Relaxed structures: V11Mn

In V11Mn, every Mn atom was replaced by Fe, Ni or Ir. Each began in the structure of V11Mn, and the atoms and the lattice relaxed within its symmetry.

V11Mn (Immm), relaxed in optPBE-vdW (VASP):
{"group": "Immm", "cell": {"a": 4.203, "b": 5.954, "c": 12.618}, "sites": [["Mn", "2d", 0, 0.5, 0], ["V", "2a", 0, 0, 0], ["V", "4h", 0, 0.2427, 0.5], ["V", "4i", 0, 0, 0.331], ["V", "4j", 0, 0.5, 0.3349], ["V", "8l", 0, 0.2539, 0.1628]]}

V11Mn (Immm), relaxed in r2SCAN+rVV10 (our DFT code):
{"group": "Immm", "cell": {"a": 4.164, "b": 5.914, "c": 12.53}, "sites": [["Mn", "2d", 0, 0.5, 0], ["V", "2a", 0, 0, 0], ["V", "4h", 0, 0.2415, 0.5], ["V", "4i", 0, 0, 0.3304], ["V", "4j", 0, 0.5, 0.335], ["V", "8l", 0, 0.2544, 0.1622]]}

V11Mn (Immm), relaxed in HSE06 (our DFT code) (doubtful: it relaxed to a cell whose proportions differ from the given one's by over 8%):
{"group": "Immm", "cell": {"a": 3.912, "b": 5.99, "c": 13.103}, "sites": [["Mn", "2d", 0, 0.5, 0], ["V", "2a", 0, 0, 0], ["V", "4h", 0, 0.2386, 0.5], ["V", "4i", 0, 0, 0.3282], ["V", "4j", 0, 0.5, 0.3307], ["V", "8l", 0, 0.2543, 0.1587]]}

V11Fe (Immm), relaxed in r2SCAN+rVV10 (our DFT code):
{"group": "Immm", "cell": {"a": 4.189, "b": 5.906, "c": 12.409}, "sites": [["Fe", "2d", 0, 0.5, 0], ["V", "2a", 0, 0, 0], ["V", "4h", 0, 0.2432, 0.5], ["V", "4i", 0, 0, 0.3315], ["V", "4j", 0, 0.5, 0.3358], ["V", "8l", 0, 0.2536, 0.1633]]}

V11Fe (Immm), relaxed in HSE06 (our DFT code) (doubtful: it relaxed to a cell whose proportions differ from the given one's by over 8%):
{"group": "Immm", "cell": {"a": 4.32, "b": 5.976, "c": 11.805}, "sites": [["Fe", "2d", 0, 0.5, 0], ["V", "2a", 0, 0, 0], ["V", "4h", 0, 0.2378, 0.5], ["V", "4i", 0, 0, 0.3312], ["V", "4j", 0, 0.5, 0.3375], ["V", "8l", 0, 0.2566, 0.1633]]}

V11Ni (Immm), relaxed in r2SCAN+rVV10 (our DFT code):
{"group": "Immm", "cell": {"a": 4.266, "b": 5.908, "c": 12.239}, "sites": [["Ni", "2d", 0, 0.5, 0], ["V", "2a", 0, 0, 0], ["V", "4h", 0, 0.2509, 0.5], ["V", "4i", 0, 0, 0.3344], ["V", "4j", 0, 0.5, 0.3353], ["V", "8l", 0, 0.2471, 0.1681]]}

V11Ni (Immm), relaxed in HSE06 (our DFT code):
{"group": "Immm", "cell": {"a": 4.33, "b": 5.934, "c": 11.923}, "sites": [["Ni", "2d", 0, 0.5, 0], ["V", "2a", 0, 0, 0], ["V", "4h", 0, 0.2483, 0.5], ["V", "4i", 0, 0, 0.3341], ["V", "4j", 0, 0.5, 0.3367], ["V", "8l", 0, 0.2459, 0.1691]]}

V11Ir (Immm), relaxed in PBEsol (our DFT code):
{"group": "Immm", "cell": {"a": 4.203, "b": 5.918, "c": 12.491}, "sites": [["Ir", "2d", 0, 0.5, 0], ["V", "2a", 0, 0, 0], ["V", "4h", 0, 0.2548, 0.5], ["V", "4i", 0, 0, 0.3324], ["V", "4j", 0, 0.5, 0.3344], ["V", "8l", 0, 0.2475, 0.1683]]}

V11Ir (Immm), relaxed in optPBE-vdW (VASP):
{"group": "Immm", "cell": {"a": 4.261, "b": 5.998, "c": 12.638}, "sites": [["Ir", "2d", 0, 0.5, 0], ["V", "2a", 0, 0, 0], ["V", "4h", 0, 0.2552, 0.5], ["V", "4i", 0, 0, 0.332], ["V", "4j", 0, 0.5, 0.3345], ["V", "8l", 0, 0.2473, 0.1685]]}

V11Ir (Immm), relaxed in r2SCAN+rVV10 (our DFT code):
{"group": "Immm", "cell": {"a": 4.228, "b": 5.951, "c": 12.523}, "sites": [["Ir", "2d", 0, 0.5, 0], ["V", "2a", 0, 0, 0], ["V", "4h", 0, 0.2539, 0.5], ["V", "4i", 0, 0, 0.3317], ["V", "4j", 0, 0.5, 0.3348], ["V", "8l", 0, 0.2478, 0.1682]]}

V11Ir (Immm), relaxed in HSE06 (our DFT code):
{"group": "Immm", "cell": {"a": 4.304, "b": 5.987, "c": 12.117}, "sites": [["Ir", "2d", 0, 0.5, 0], ["V", "2a", 0, 0, 0], ["V", "4h", 0, 0.2506, 0.5], ["V", "4i", 0, 0, 0.3324], ["V", "4j", 0, 0.5, 0.336], ["V", "8l", 0, 0.2476, 0.1693]]}
